Triclinic AgInSnTe2Se2 from first principles

This crystal was modelled from AgInSnTe4 (I-4; itself a constructed crystal) by replacing 50% of the Te by Se in an ordered pattern.

HSE06: hybrid DFT (our DFT code), gave the structure
r2SCAN: meta-GGA DFT (our DFT code), relaxed for itself
MACE-MPA-0+D3(BJ): machine-learned potential, relaxed for itself

Computing times, on virtual CPUs of a shared AMD EPYC server
Method | k-points | One run
HSE06 (our DFT code) | 3×3×3 | 2.3 min on 1 CPU
r2SCAN (our DFT code) | 6×6×6 | 2.4 min on 2 CPUs
SCAN (VASP) | 6×6×6 | not given
SCAN+rVV10 (VASP) | 6×6×6 | not given
M06-HF (VASP) | 3×3×3 | not given
MACE-MPA-0+D3(BJ) | n/a | under 1 s on 1 CPU
One run is the wall time to compute the 7-atom cell from scratch, at fixed geometry with those k-points, plus any analysis of its bands, orbitals and charges, which differs between methods. Semilocal runs correct the energies, forces and stresses of HSE06 (our DFT code) for a coarse k-mesh, and a single run's time leaves them out.

Spin-orbit coupling is left out of the properties listed below, though the crystal holds Te. The HSE06 k-mesh is coarse, which can put its gap about 0.05 eV off.

The crystal is triclinic, P1 (No. 1), with a = 6.120 Å, b = 6.189 Å, c = 7.254 Å, α = 113.6°, β = 113.8°, γ = 90.3°. Its sites are Ag (0.000, 0.996, 0.004); In (0.265, 0.746, 0.500); Sn (0.501, 0.510, 0.998); Se (0.631, 0.607, 0.741), (0.400, 0.878, 0.254); Te (0.095, 0.143, 0.720), (0.859, 0.370, 0.283).

Property | HSE06 | r2SCAN | MACE-MPA-0+D3(BJ)
Band gap (eV) | 1.37 | 0.93 | n/a
Formation energy (eV/atom) | −0.397 | −0.387 | −0.278
Volume per atom (Å³) | 32.25 | 32.00 | 30.44
Bulk modulus (GPa) | n/a | n/a | 31
Harmonic-mean electron mass (m_e) | n/a | 0.128 | n/a
Harmonic-mean hole mass (m_e) | n/a | 0.25 | n/a

In HSE06 the gap is direct. M06-HF typically makes a semiconductor's gap 4.5 eV too wide. The hybrid M06-HF in the program VASP disagrees on the band gap, giving 6.03 eV. PBEsol in our DFT code disagrees on the band gap, giving 0.38 eV.

At 0 K, HSE06 finds no imaginary vibration at the zone centre. Its HSE06 energy of mixing from AgInSnTe4 and AgInSnSe4 in the I-4 structure is +6 meV/atom.